Relaxed structures from a DFT study of Cl substituting for Co at the Σ3 (112)[1-10] symmetric tilt grain boundary in fluorite CoSi2

They can include metastable forms and reference structures, such as a clean host or a free molecule. Learned potentials proposed many of the starting structures, and made any amorphous part.

A periodic cell (ClCo65Si132), relaxed in r2SCAN with the first 27 atoms held:
198
Lattice="11.276 0 0 0 9.2068 0 0 0 24.1439" pbc="T T T"
Si 0.94 2.665 0.966
Si 4.698 2.665 0.966
Si 8.457 2.665 0.966
Co 0.94 4.941 1.145
Co 4.698 4.941 1.145
Co 8.457 4.941 1.145
Si 0.94 7.253 1.174
Si 4.698 7.253 1.174
Si 8.457 7.253 1.174
Si 0.94 2.049 22.768
Si 4.698 2.049 22.768
Si 8.457 2.049 22.768
Si 0.94 6.707 22.861
Si 4.698 6.707 22.861
Si 8.457 6.707 22.861
Co 0.94 4.336 22.952
Co 4.698 4.336 22.952
Co 8.457 4.336 22.952
Si 2.819 5.311 23.992
Si 6.578 5.311 23.992
Si 10.336 5.311 23.992
Co 2.819 7.699 24.004
Co 6.578 7.699 24.004
Co 10.336 7.699 24.004
Si 2.819 0.884 24.141
Si 6.578 0.884 24.141
Si 10.336 0.884 24.141
Co 2.818 1.862 1.999
Co 6.577 1.861 1.998
Co 10.337 1.862 1.999
Si 2.818 8.735 2.084
Si 6.577 8.734 2.083
Si 10.335 8.736 2.084
Si 2.818 4.191 2.203
Si 6.577 4.189 2.201
Si 10.337 4.191 2.204
Si 0.938 1.161 3.197
Si 4.695 1.157 3.19
Si 8.458 1.156 3.19
Co 0.938 8.082 3.239
Co 4.697 8.077 3.236
Co 8.454 8.077 3.236
Si 0.938 5.748 3.256
Si 4.696 5.745 3.255
Si 8.456 5.745 3.255
Si 2.816 2.668 4.241
Si 6.576 2.662 4.24
Si 10.337 2.668 4.241
Co 2.816 4.984 4.332
Co 6.576 4.978 4.327
Co 10.336 4.983 4.332
Si 2.818 7.295 4.335
Si 6.575 7.29 4.334
Si 10.333 7.294 4.336
Co 4.693 1.94 5.341
Co 8.46 1.941 5.341
Co 0.939 1.949 5.353
Si 0.938 4.25 5.419
Si 4.697 4.239 5.402
Si 8.456 4.239 5.403
Si 4.7 8.846 5.388
Si 8.451 8.846 5.389
Si 0.937 8.854 5.395
Si 6.576 1.176 6.42
Si 10.336 1.198 6.45
Si 2.815 1.198 6.45
Si 2.816 5.795 6.48
Si 6.574 5.785 6.474
Si 10.331 5.795 6.48
Co 2.824 8.1 6.492
Co 6.575 8.082 6.493
Co 10.326 8.101 6.493
Si 0.935 2.747 7.527
Si 4.688 2.739 7.505
Si 8.458 2.739 7.506
Co 4.698 5.044 7.566
Co 8.45 5.044 7.567
Co 0.936 5.059 7.585
Si 4.694 7.339 7.582
Si 8.454 7.339 7.581
Si 0.936 7.356 7.552
Co 2.814 1.995 8.632
Co 6.574 1.967 8.573
Co 10.333 1.996 8.633
Si 2.821 4.294 8.642
Si 6.574 4.255 8.632
Si 10.326 4.295 8.642
Si 2.825 8.899 8.613
Si 6.572 8.865 8.618
Si 10.318 8.899 8.613
Si 4.696 1.203 9.607
Si 8.45 1.202 9.61
Si 0.935 1.296 9.732
Si 0.934 5.824 9.698
Si 4.728 5.769 9.702
Si 8.416 5.769 9.703
Co 4.702 8.137 9.811
Co 8.439 8.136 9.809
Co 0.934 8.175 9.752
Si 6.572 2.571 10.744
Si 6.572 7.246 10.689
Si 2.78 7.377 10.708
Si 10.361 7.378 10.706
Si 2.851 2.681 10.787
Si 10.291 2.682 10.787
Co 6.57 4.938 10.848
Co 2.896 5.061 10.853
Co 10.248 5.063 10.853
Si 0.934 4.323 11.69
Si 0.929 9.005 11.78
Co 4.735 1.526 11.901
Co 8.407 1.533 11.903
Si 4.732 3.94 11.884
Si 8.411 3.946 11.882
Co 0.932 2.118 12.003
Si 4.706 8.399 12.039
Si 8.448 8.404 12.037
Si 3.168 6.303 12.808
Si 9.972 6.304 12.807
Si 6.57 6.529 13.002
Co 2.723 4.131 13.126
Co 10.422 4.132 13.126
Si 2.922 1.895 13.208
Si 10.22 1.897 13.21
Si 6.569 1.963 13.232
Co 6.572 4.275 13.218
Cl 0.93 6.961 13.856
Si 0.933 0.659 13.987
Co 4.669 7.308 14.041
Co 8.471 7.31 14.04
Si 4.739 0.458 14.14
Si 8.402 0.46 14.14
Si 0.934 4.663 14.301
Si 4.684 4.942 14.281
Si 8.46 4.943 14.281
Co 2.788 1.044 15.262
Co 10.353 1.045 15.263
Co 6.57 1.112 15.306
Si 2.841 3.386 15.327
Si 6.572 3.439 15.329
Si 10.303 3.386 15.327
Si 6.571 8.021 15.252
Si 3.051 8.086 15.384
Si 10.09 8.087 15.384
Si 4.733 6.48 16.341
Si 8.412 6.481 16.34
Si 0.933 1.861 16.428
Si 4.686 1.879 16.419
Si 8.455 1.879 16.419
Co 0.934 4.171 16.416
Co 4.677 4.189 16.393
Co 8.466 4.19 16.392
Si 0.935 6.363 16.64
Co 2.805 7.246 17.397
Co 10.34 7.245 17.396
Co 6.572 7.265 17.419
Si 2.819 0.378 17.495
Si 6.575 0.369 17.483
Si 10.331 0.378 17.495
Si 2.839 4.918 17.524
Si 6.572 4.946 17.488
Si 10.305 4.918 17.523
Si 4.692 8.041 18.518
Si 8.452 8.042 18.518
Co 0.936 1.128 18.591
Co 4.689 1.138 18.586
Co 8.459 1.139 18.587
Si 0.938 3.425 18.597
Si 4.704 3.437 18.579
Si 8.449 3.438 18.579
Si 0.934 8.058 18.552
Si 2.825 6.505 19.612
Si 6.578 6.508 19.603
Si 10.33 6.505 19.612
Si 2.814 1.913 19.691
Si 6.572 1.91 19.677
Si 10.332 1.913 19.691
Co 2.821 4.197 19.683
Co 6.575 4.206 19.67
Co 10.33 4.197 19.683
Si 0.94 0.4 20.747
Si 4.701 0.402 20.735
Si 8.455 0.402 20.735
Si 0.937 4.999 20.739
Si 4.697 5.002 20.738
Si 8.452 5.002 20.737
Co 0.94 7.293 20.688
Co 4.699 7.298 20.681
Co 8.457 7.298 20.682
Si 2.819 8.079 21.715
Si 6.577 8.08 21.713
Si 10.335 8.079 21.715
Si 2.821 3.555 21.847
Si 6.578 3.556 21.839
Si 10.335 3.556 21.847
Co 2.82 1.153 21.917
Co 6.578 1.157 21.914
Co 10.336 1.153 21.917

A periodic cell (ClCo65Si132), relaxed in r2SCAN with the first 27 atoms held:
198
Lattice="11.276 0 0 0 9.2068 0 0 0 24.1439" pbc="T T T"
Si 0.94 2.665 0.966
Si 4.698 2.665 0.966
Si 8.457 2.665 0.966
Co 0.94 4.941 1.145
Co 4.698 4.941 1.145
Co 8.457 4.941 1.145
Si 0.94 7.253 1.174
Si 4.698 7.253 1.174
Si 8.457 7.253 1.174
Si 0.94 2.049 22.768
Si 4.698 2.049 22.768
Si 8.457 2.049 22.768
Si 0.94 6.707 22.861
Si 4.698 6.707 22.861
Si 8.457 6.707 22.861
Co 0.94 4.336 22.952
Co 4.698 4.336 22.952
Co 8.457 4.336 22.952
Si 2.819 5.311 23.992
Si 6.578 5.311 23.992
Si 10.336 5.311 23.992
Co 2.819 7.699 24.004
Co 6.578 7.699 24.004
Co 10.336 7.699 24.004
Si 2.819 0.884 24.141
Si 6.578 0.884 24.141
Si 10.336 0.884 24.141
Co 2.818 1.85 1.993
Co 6.577 1.85 1.993
Co 10.337 1.85 1.993
Si 2.819 8.723 2.087
Si 6.577 8.722 2.086
Si 10.336 8.722 2.087
Si 2.819 4.172 2.196
Si 6.578 4.172 2.197
Si 10.336 4.173 2.197
Si 0.939 1.126 3.174
Si 4.697 1.126 3.174
Si 8.455 1.126 3.171
Co 0.939 8.05 3.235
Co 4.697 8.051 3.235
Co 8.456 8.05 3.234
Si 0.939 5.715 3.26
Si 4.697 5.716 3.26
Si 8.456 5.715 3.26
Si 2.818 2.62 4.236
Si 6.575 2.621 4.235
Si 10.338 2.62 4.235
Co 2.818 4.933 4.33
Co 6.575 4.934 4.33
Co 10.337 4.934 4.331
Si 2.818 7.241 4.323
Si 6.577 7.243 4.325
Si 10.334 7.243 4.325
Co 0.942 1.873 5.329
Co 4.695 1.873 5.329
Co 8.457 1.875 5.323
Si 0.94 4.172 5.398
Si 4.697 4.172 5.398
Si 8.456 4.175 5.393
Si 0.938 8.776 5.399
Si 4.699 8.777 5.399
Si 8.457 8.777 5.396
Si 2.818 1.102 6.417
Si 6.577 1.099 6.402
Si 10.335 1.099 6.402
Si 2.817 5.705 6.488
Si 6.572 5.707 6.488
Si 10.339 5.707 6.488
Co 2.818 8.005 6.482
Co 6.579 8.005 6.488
Co 10.333 8.005 6.488
Si 0.941 2.64 7.503
Si 4.69 2.64 7.503
Si 8.454 2.651 7.488
Co 0.942 4.941 7.577
Co 4.692 4.941 7.577
Co 8.456 4.954 7.57
Si 0.939 7.234 7.558
Si 4.696 7.233 7.558
Si 8.455 7.247 7.578
Co 2.816 1.865 8.592
Co 6.578 1.867 8.559
Co 10.331 1.866 8.561
Si 6.577 4.163 8.63
Si 10.333 4.162 8.63
Si 2.815 8.765 8.611
Si 6.575 8.767 8.616
Si 10.331 8.766 8.617
Si 2.817 4.161 8.651
Si 0.93 1.084 9.597
Si 4.702 1.084 9.594
Si 8.454 1.105 9.584
Si 0.93 5.615 9.735
Si 4.7 5.615 9.734
Si 8.453 5.641 9.719
Co 0.936 8 9.765
Co 4.692 8 9.765
Co 8.452 8.043 9.812
Si 2.815 7.147 10.647
Si 6.593 2.513 10.711
Si 10.314 2.513 10.712
Si 6.576 7.152 10.657
Si 10.328 7.152 10.658
Si 2.815 2.502 10.764
Co 6.596 4.872 10.835
Co 10.307 4.872 10.835
Co 2.815 4.868 10.879
Co 0.874 1.558 11.832
Co 4.759 1.554 11.828
Co 8.453 1.49 11.872
Si 0.911 3.908 11.858
Si 4.717 3.905 11.86
Si 8.452 3.877 11.912
Si 0.893 8.305 11.964
Si 4.74 8.303 11.965
Si 8.453 8.333 12.039
Si 2.813 6.444 12.959
Si 6.574 6.569 13.015
Si 10.329 6.569 13.016
Si 2.818 1.818 13.145
Si 6.634 2.009 13.184
Si 10.27 2.01 13.185
Co 2.813 4.146 13.224
Co 6.564 4.311 13.197
Co 10.34 4.312 13.198
Si 0.819 0.487 13.907
Si 4.805 0.488 13.906
Co 0.97 7.402 14.042
Co 4.657 7.4 14.041
Si 8.451 0.504 14.133
Co 8.451 7.381 14.054
Si 0.914 5.065 14.241
Si 4.713 5.063 14.241
Si 8.452 5.062 14.254
Si 2.814 7.779 15.227
Si 6.573 8.079 15.248
Si 10.33 8.079 15.248
Co 6.525 1.173 15.277
Co 10.376 1.173 15.279
Si 6.603 3.544 15.288
Si 10.301 3.545 15.288
Si 2.814 3.767 15.341
Cl 2.809 1.077 15.82
Si 0.903 6.57 16.342
Si 4.728 6.569 16.341
Si 8.453 6.583 16.306
Si 8.45 1.954 16.39
Co 0.94 4.256 16.409
Co 4.688 4.255 16.408
Co 8.452 4.267 16.396
Si 0.639 2.081 16.586
Si 4.987 2.08 16.586
Co 2.816 7.321 17.426
Co 6.58 7.325 17.409
Co 10.326 7.325 17.409
Si 6.605 0.396 17.485
Si 10.304 0.395 17.487
Si 2.814 5.029 17.549
Si 6.588 5.025 17.5
Si 10.315 5.024 17.5
Si 2.817 0.31 17.894
Si 0.887 8.072 18.53
Si 4.744 8.071 18.531
Si 8.453 8.086 18.521
Co 0.903 1.2 18.628
Co 4.728 1.199 18.627
Co 8.453 1.191 18.575
Si 0.936 3.526 18.626
Si 4.699 3.526 18.626
Si 8.456 3.495 18.565
Si 2.819 6.55 19.623
Si 6.588 6.551 19.605
Si 10.326 6.551 19.606
Si 2.815 1.988 19.738
Si 6.599 1.965 19.71
Si 10.307 1.965 19.709
Co 2.818 4.248 19.696
Co 6.586 4.255 19.682
Co 10.324 4.256 19.681
Si 8.457 0.427 20.726
Co 0.934 7.325 20.688
Co 4.705 7.324 20.689
Co 8.457 7.33 20.686
Si 0.926 0.425 20.762
Si 4.713 0.425 20.762
Si 0.93 5.04 20.755
Si 4.703 5.04 20.755
Si 8.454 5.038 20.751
Si 2.819 8.1 21.715
Si 6.583 8.1 21.724
Si 10.331 8.1 21.724
Si 6.581 3.571 21.843
Si 10.334 3.572 21.843
Co 2.819 1.167 21.917
Co 6.585 1.173 21.921
Co 10.329 1.173 21.921
Si 2.82 3.578 21.861

A slab (ClCo65Si132), relaxed in r2SCAN with the first 27 atoms held:
198
Lattice="11.276 0 0 0 9.2068 0 0 0 36.63" pbc="T T F"
Si 0.942 2.056 15.955
Si 4.701 2.056 15.955
Si 8.459 2.056 15.955
Co 0.942 4.343 16.138
Co 4.701 4.343 16.138
Co 8.459 4.343 16.138
Si 0.942 6.712 16.061
Si 4.701 6.712 16.061
Si 8.459 6.712 16.061
Si 2.821 5.323 17.182
Si 6.58 5.323 17.182
Si 10.339 5.323 17.182
Co 2.821 7.716 17.198
Co 6.58 7.716 17.198
Co 10.339 7.716 17.198
Si 2.821 0.9 17.333
Si 6.58 0.9 17.333
Si 10.339 0.9 17.333
Si 0.942 2.677 18.299
Si 4.701 2.677 18.299
Si 8.459 2.677 18.299
Co 0.942 4.953 18.475
Co 4.701 4.953 18.475
Co 8.459 4.953 18.475
Si 0.942 7.269 18.515
Si 4.701 7.269 18.515
Si 8.459 7.269 18.515
Cl 8.469 3.566 5.107
Co 6.729 4.242 6.404
Co 10.207 4.239 6.406
Si 6.621 6.482 6.51
Si 10.312 6.48 6.512
Si 2.827 6.468 6.578
Si 0.851 4.98 7.444
Si 4.81 4.985 7.444
Co 0.946 7.263 7.396
Co 4.71 7.264 7.393
Co 8.466 7.32 7.436
Si 0.952 0.345 7.5
Si 4.698 0.345 7.501
Si 8.462 0.373 7.525
Si 8.467 5.081 7.565
Co 2.827 1.208 8.474
Co 6.574 1.204 8.473
Co 10.354 1.204 8.472
Si 2.819 3.458 8.457
Si 6.585 3.46 8.522
Si 10.337 3.461 8.525
Si 2.828 8.104 8.492
Si 6.574 8.109 8.494
Si 10.357 8.109 8.494
Si 0.953 1.943 9.6
Si 4.701 1.943 9.6
Si 8.465 1.946 9.594
Co 0.962 4.243 9.585
Co 4.683 4.243 9.578
Co 8.462 4.249 9.625
Si 0.947 6.546 9.571
Si 4.702 6.547 9.569
Si 8.462 6.573 9.614
Si 2.825 0.439 10.646
Si 6.582 0.438 10.645
Si 10.343 0.438 10.645
Si 2.825 5.015 10.66
Si 6.564 5.013 10.665
Si 10.36 5.014 10.666
Co 2.825 7.327 10.654
Co 6.572 7.326 10.655
Co 10.353 7.327 10.656
Si 0.952 8.105 11.726
Si 4.698 8.105 11.726
Si 8.462 8.104 11.722
Co 0.944 1.185 11.772
Co 4.705 1.185 11.772
Co 8.462 1.184 11.772
Si 0.946 3.486 11.759
Si 4.696 3.487 11.756
Si 8.459 3.479 11.783
Si 6.579 6.549 12.818
Si 10.338 6.549 12.818
Si 2.821 6.55 12.816
Si 2.824 1.95 12.859
Si 6.581 1.948 12.861
Si 10.343 1.948 12.861
Co 2.822 4.247 12.857
Co 6.575 4.246 12.855
Co 10.344 4.246 12.855
Si 0.942 0.434 13.916
Si 4.701 0.435 13.916
Si 8.459 0.433 13.917
Si 0.945 5.034 13.922
Si 4.699 5.034 13.922
Si 8.46 5.032 13.92
Co 0.942 7.328 13.892
Co 4.7 7.328 13.892
Co 8.459 7.327 13.89
Si 2.822 8.108 14.91
Si 6.581 8.109 14.91
Si 10.339 8.108 14.91
Si 2.821 3.575 15.021
Si 6.579 3.575 15.021
Si 10.339 3.575 15.022
Co 2.821 1.181 15.099
Co 6.581 1.182 15.098
Co 10.338 1.181 15.098
Co 2.821 1.869 19.336
Co 6.58 1.869 19.337
Co 10.339 1.869 19.336
Si 2.821 8.741 19.43
Si 6.58 8.741 19.431
Si 10.339 8.741 19.43
Si 2.821 4.193 19.542
Si 6.58 4.192 19.542
Si 10.338 4.192 19.542
Si 0.942 1.147 20.529
Si 4.701 1.147 20.529
Si 8.459 1.147 20.529
Si 0.942 5.734 20.593
Si 4.701 5.734 20.593
Si 8.459 5.734 20.593
Co 0.942 8.069 20.587
Co 4.7 8.069 20.587
Co 8.459 8.069 20.587
Si 2.822 2.645 21.592
Si 6.581 2.645 21.592
Si 10.339 2.645 21.592
Co 2.821 4.963 21.676
Co 6.579 4.963 21.676
Co 10.338 4.963 21.676
Si 2.821 7.269 21.681
Si 6.58 7.269 21.681
Si 10.338 7.269 21.681
Co 0.942 1.9 22.688
Co 4.701 1.9 22.688
Co 8.46 1.9 22.688
Si 0.941 4.193 22.745
Si 4.699 4.193 22.745
Si 8.458 4.193 22.744
Si 0.942 8.809 22.756
Si 4.701 8.809 22.756
Si 8.46 8.809 22.756
Si 2.82 1.143 23.799
Si 6.579 1.142 23.799
Si 10.338 1.142 23.799
Si 2.823 5.733 23.842
Si 6.582 5.733 23.842
Si 10.341 5.733 23.842
Co 2.821 8.044 23.846
Co 6.58 8.044 23.846
Co 10.338 8.044 23.846
Si 0.944 2.656 24.879
Si 4.702 2.656 24.879
Si 8.461 2.656 24.879
Co 0.944 4.95 24.911
Co 4.703 4.95 24.911
Co 8.462 4.95 24.911
Si 0.941 7.252 24.913
Si 4.7 7.252 24.913
Si 8.459 7.252 24.913
Co 2.823 1.886 25.983
Co 6.581 1.886 25.983
Co 10.34 1.886 25.983
Si 2.823 4.196 26.006
Si 6.582 4.196 26.006
Si 10.34 4.196 26.006
Si 2.821 8.79 26.012
Si 6.58 8.79 26.012
Si 10.338 8.79 26.012
Si 0.943 1.137 27.055
Si 4.701 1.137 27.055
Si 8.46 1.137 27.055
Si 0.946 5.713 27.058
Si 4.704 5.713 27.058
Si 8.463 5.713 27.058
Co 0.94 8.015 27.099
Co 4.699 8.015 27.099
Co 8.457 8.015 27.099
Si 2.825 2.678 28.142
Si 6.584 2.678 28.142
Si 10.342 2.678 28.142
Co 2.825 4.985 28.183
Co 6.584 4.985 28.183
Co 10.342 4.985 28.183
Si 2.819 7.226 28.188
Si 6.577 7.226 28.188
Si 10.336 7.226 28.188
Si 0.945 4.136 29.139
Si 4.704 4.136 29.139
Si 8.463 4.136 29.139
Si 0.948 8.848 29.146
Si 4.708 8.848 29.145
Si 8.467 8.848 29.146
Co 0.947 1.869 29.246
Co 4.705 1.869 29.246
Co 8.464 1.869 29.246
Si 2.827 1.103 30.135
Si 6.586 1.103 30.135
Si 10.344 1.104 30.135

A slab (ClCo65Si132), relaxed in r2SCAN with the first 27 atoms held:
198
Lattice="11.276 0 0 0 9.2068 0 0 0 36.63" pbc="T T F"
Si 0.942 2.056 15.955
Si 4.701 2.056 15.955
Si 8.459 2.056 15.955
Co 0.942 4.343 16.138
Co 4.701 4.343 16.138
Co 8.459 4.343 16.138
Si 0.942 6.712 16.061
Si 4.701 6.712 16.061
Si 8.459 6.712 16.061
Si 2.821 5.323 17.182
Si 6.58 5.323 17.182
Si 10.339 5.323 17.182
Co 2.821 7.716 17.198
Co 6.58 7.716 17.198
Co 10.339 7.716 17.198
Si 2.821 0.9 17.333
Si 6.58 0.9 17.333
Si 10.339 0.9 17.333
Si 0.942 2.677 18.299
Si 4.701 2.677 18.299
Si 8.459 2.677 18.299
Co 0.942 4.953 18.475
Co 4.701 4.953 18.475
Co 8.459 4.953 18.475
Si 0.942 7.269 18.515
Si 4.701 7.269 18.515
Si 8.459 7.269 18.515
Cl 3.638 1.493 6.093
Co 6.586 4.152 6.507
Co 10.378 4.152 6.511
Si 6.622 6.387 6.558
Si 10.347 6.38 6.556
Si 2.853 6.464 6.583
Si 0.966 4.955 7.448
Co 0.968 7.249 7.402
Co 4.735 7.25 7.425
Co 8.489 7.245 7.432
Si 0.879 0.292 7.521
Si 4.798 0.28 7.492
Si 8.472 0.327 7.522
Si 8.479 4.936 7.453
Si 4.733 4.976 7.455
Co 2.813 1.264 8.346
Co 6.594 1.156 8.479
Co 10.352 1.187 8.464
Si 2.848 8.124 8.472
Si 6.636 8.051 8.503
Si 10.346 8.073 8.494
Si 6.595 3.421 8.589
Si 10.325 3.442 8.601
Si 2.782 3.523 8.575
Si 0.962 1.948 9.572
Si 4.71 1.922 9.565
Si 8.467 1.927 9.603
Co 4.676 4.225 9.6
Co 0.939 4.26 9.641
Si 0.94 6.547 9.583
Si 4.707 6.531 9.589
Si 8.467 6.517 9.601
Co 8.454 4.232 9.655
Si 10.343 0.43 10.645
Si 2.824 0.459 10.591
Co 2.827 7.355 10.626
Si 6.587 0.419 10.655
Si 2.821 5.041 10.688
Si 6.562 5.003 10.676
Si 10.337 5.02 10.69
Co 6.578 7.308 10.657
Co 10.343 7.325 10.655
Co 0.958 1.187 11.742
Co 4.695 1.183 11.74
Si 0.948 8.104 11.722
Si 4.703 8.102 11.724
Si 8.461 8.093 11.726
Co 8.465 1.175 11.777
Si 0.941 3.483 11.79
Si 4.696 3.481 11.774
Si 8.458 3.466 11.805
Si 6.579 6.545 12.827
Si 10.336 6.55 12.824
Si 2.82 6.566 12.807
Si 6.576 1.941 12.854
Si 10.348 1.943 12.855
Si 2.825 1.952 12.853
Co 6.571 4.241 12.861
Co 10.339 4.244 12.869
Co 2.822 4.255 12.859
Si 0.945 0.439 13.903
Si 4.698 0.439 13.902
Si 8.459 0.431 13.92
Si 0.944 5.04 13.928
Si 4.698 5.039 13.929
Si 8.456 5.032 13.927
Co 0.942 7.334 13.889
Co 4.7 7.333 13.89
Co 8.457 7.326 13.895
Si 2.821 8.111 14.909
Si 6.579 8.109 14.912
Si 10.339 8.109 14.91
Si 2.822 3.578 15.024
Si 6.578 3.574 15.026
Si 10.339 3.574 15.03
Co 2.822 1.185 15.092
Co 6.578 1.182 15.093
Co 10.341 1.182 15.094
Co 2.821 1.869 19.336
Co 6.58 1.869 19.336
Co 10.339 1.869 19.336
Si 2.821 8.741 19.431
Si 6.58 8.741 19.431
Si 10.339 8.741 19.431
Si 2.821 4.193 19.542
Si 6.58 4.193 19.542
Si 10.338 4.192 19.542
Si 0.942 1.147 20.529
Si 4.7 1.147 20.529
Si 8.459 1.147 20.529
Si 0.942 5.733 20.593
Si 4.701 5.733 20.593
Si 8.459 5.734 20.593
Co 0.942 8.07 20.587
Co 4.7 8.07 20.587
Co 8.459 8.07 20.586
Si 2.822 2.645 21.592
Si 6.581 2.645 21.592
Si 10.339 2.645 21.592
Co 2.821 4.964 21.675
Co 6.579 4.963 21.676
Co 10.338 4.963 21.676
Si 2.821 7.269 21.682
Si 6.58 7.269 21.681
Si 10.338 7.269 21.681
Co 0.942 1.9 22.687
Co 4.701 1.9 22.688
Co 8.459 1.9 22.688
Si 0.941 4.193 22.745
Si 4.699 4.193 22.745
Si 8.458 4.192 22.745
Si 0.942 8.808 22.756
Si 4.701 8.808 22.757
Si 8.46 8.808 22.756
Si 2.82 1.142 23.799
Si 6.579 1.142 23.799
Si 10.337 1.142 23.799
Si 2.823 5.732 23.842
Si 6.582 5.732 23.842
Si 10.341 5.732 23.842
Co 2.821 8.043 23.847
Co 6.58 8.043 23.846
Co 10.338 8.043 23.846
Si 0.943 2.655 24.879
Si 4.702 2.655 24.879
Si 8.461 2.655 24.879
Co 0.944 4.95 24.911
Co 4.703 4.95 24.911
Co 8.461 4.95 24.911
Si 0.941 7.251 24.913
Si 4.7 7.252 24.913
Si 8.458 7.252 24.913
Co 2.822 1.886 25.983
Co 6.581 1.886 25.983
Co 10.34 1.886 25.983
Si 2.823 4.195 26.006
Si 6.581 4.195 26.006
Si 10.34 4.195 26.006
Si 2.821 8.789 26.012
Si 6.58 8.789 26.012
Si 10.338 8.789 26.012
Si 0.942 1.136 27.055
Si 4.701 1.136 27.055
Si 8.46 1.136 27.055
Si 0.945 5.712 27.058
Si 4.704 5.712 27.058
Si 8.463 5.713 27.058
Co 0.94 8.014 27.099
Co 4.698 8.014 27.099
Co 8.457 8.014 27.099
Si 2.825 2.677 28.142
Si 6.583 2.677 28.142
Si 10.342 2.677 28.142
Co 2.825 4.984 28.184
Co 6.584 4.984 28.183
Co 10.342 4.984 28.183
Si 2.818 7.226 28.188
Si 6.577 7.226 28.188
Si 10.335 7.226 28.188
Si 0.945 4.135 29.139
Si 4.704 4.135 29.139
Si 8.462 4.135 29.139
Si 0.949 8.848 29.146
Si 4.707 8.848 29.146
Si 8.466 8.847 29.146
Co 0.947 1.868 29.246
Co 4.705 1.868 29.246
Co 8.464 1.867 29.246
Si 2.826 1.103 30.135
Si 6.585 1.103 30.135
Si 10.344 1.103 30.135
